Relaxed structures: I4/mmm Sr4As2O(001) on Fd-3m Si(100)

5 cells of Sr4As2O(001) on 8 of Si(100), with [120] along [001]; the film is strained by +0.4% and +0.4% in the plane and +0.0% along its normal. The learned potential PET-MAD placed the film on the substrate, for up to three pairs of terminations. DFT then relaxed up to 6 Å on each side of the interface, with the rest of the substrate held and the rest of the film rigid, and the same atoms of each slab alone.

The strained slab of I4/mmm Sr4As2O(001) alone (30 As, 15 O and 60 Sr atoms), relaxed in r2SCAN+rVV10:
105
Lattice="7.6806 7.6806 0 -7.6806 7.6806 0 0 0 35.84" pbc="T T F"
Sr 1.537 4.605 7.036
Sr -3.071 6.135 7.036
Sr 3.07 9.212 7.036
Sr -1.535 10.747 7.036
Sr 0.001 15.355 7.035
As -1.536 3.064 7.541
As 4.609 6.134 7.541
As 0.002 7.671 7.542
As -4.607 9.207 7.541
As 1.538 12.278 7.542
O 1.537 4.6 9.614
O -3.071 6.136 9.616
O 3.073 9.208 9.617
O -1.535 10.744 9.615
O 0.001 15.353 9.613
Sr 0.768 2.296 9.733
Sr -0.767 5.368 9.733
Sr -5.375 6.905 9.732
Sr 2.307 6.903 9.735
Sr -2.303 8.44 9.733
Sr 5.378 8.441 9.732
Sr 0.769 9.975 9.734
Sr -3.84 11.51 9.732
Sr 3.84 11.512 9.735
Sr -0.767 13.049 9.734
As -1.534 3.064 11.986
As 4.61 6.136 11.986
As 0.002 7.672 11.986
As -4.607 9.208 11.986
As 1.538 12.28 11.986
Sr 1.538 4.6 12.595
Sr -3.071 6.136 12.595
Sr 3.074 9.208 12.595
Sr -1.534 10.744 12.595
Sr 0.002 15.352 12.595
Sr -1.534 3.064 15.097
Sr 4.61 6.136 15.097
Sr 0.002 7.672 15.097
Sr -4.607 9.208 15.097
Sr 1.538 12.28 15.097
As 1.538 4.6 15.706
As -3.071 6.136 15.706
As 3.074 9.208 15.706
As -1.534 10.744 15.706
As 0.002 15.352 15.706
Sr 0.77 2.295 17.921
O -1.534 3.064 17.921
Sr -0.766 5.368 17.921
O 4.61 6.136 17.921
Sr -5.375 6.904 17.921
Sr 2.306 6.904 17.921
O 0.002 7.672 17.921
Sr -2.303 8.44 17.921
Sr 5.378 8.44 17.921
O -4.607 9.208 17.921
Sr 0.77 9.976 17.921
Sr -3.839 11.512 17.921
Sr 3.842 11.512 17.921
O 1.538 12.28 17.921
Sr -0.766 13.048 17.921
As 1.538 4.6 20.135
As -3.071 6.136 20.135
As 3.074 9.208 20.135
As -1.534 10.744 20.135
As 0.002 15.352 20.135
Sr -1.534 3.064 20.744
Sr 4.61 6.136 20.744
Sr 0.002 7.672 20.744
Sr -4.607 9.208 20.744
Sr 1.538 12.28 20.744
Sr 1.538 4.6 23.246
Sr -3.071 6.136 23.246
Sr 3.074 9.208 23.246
Sr -1.534 10.744 23.246
Sr 0.002 15.352 23.246
As -1.534 3.064 23.855
As 4.61 6.136 23.855
As 0.002 7.672 23.855
As -4.607 9.208 23.855
As 1.538 12.28 23.855
Sr 0.766 2.297 26.105
Sr -0.769 5.369 26.107
Sr -5.377 6.905 26.107
Sr 2.302 6.905 26.105
Sr -2.307 8.441 26.105
Sr 5.376 8.441 26.107
Sr 0.768 9.977 26.107
Sr -3.841 11.514 26.107
Sr 3.838 11.513 26.105
Sr -0.77 13.049 26.105
O 1.536 4.599 26.228
O -3.072 6.135 26.228
O 3.072 9.208 26.228
O -1.536 10.744 26.228
O 0 15.352 26.228
As -1.535 3.059 28.299
As 4.61 6.131 28.299
As 0.001 7.667 28.299
As -4.607 9.204 28.299
As 1.537 12.276 28.299
Sr -0.001 0.001 28.829
Sr 1.535 4.61 28.829
Sr -3.073 6.146 28.829
Sr 3.071 9.218 28.829
Sr -1.537 10.754 28.829
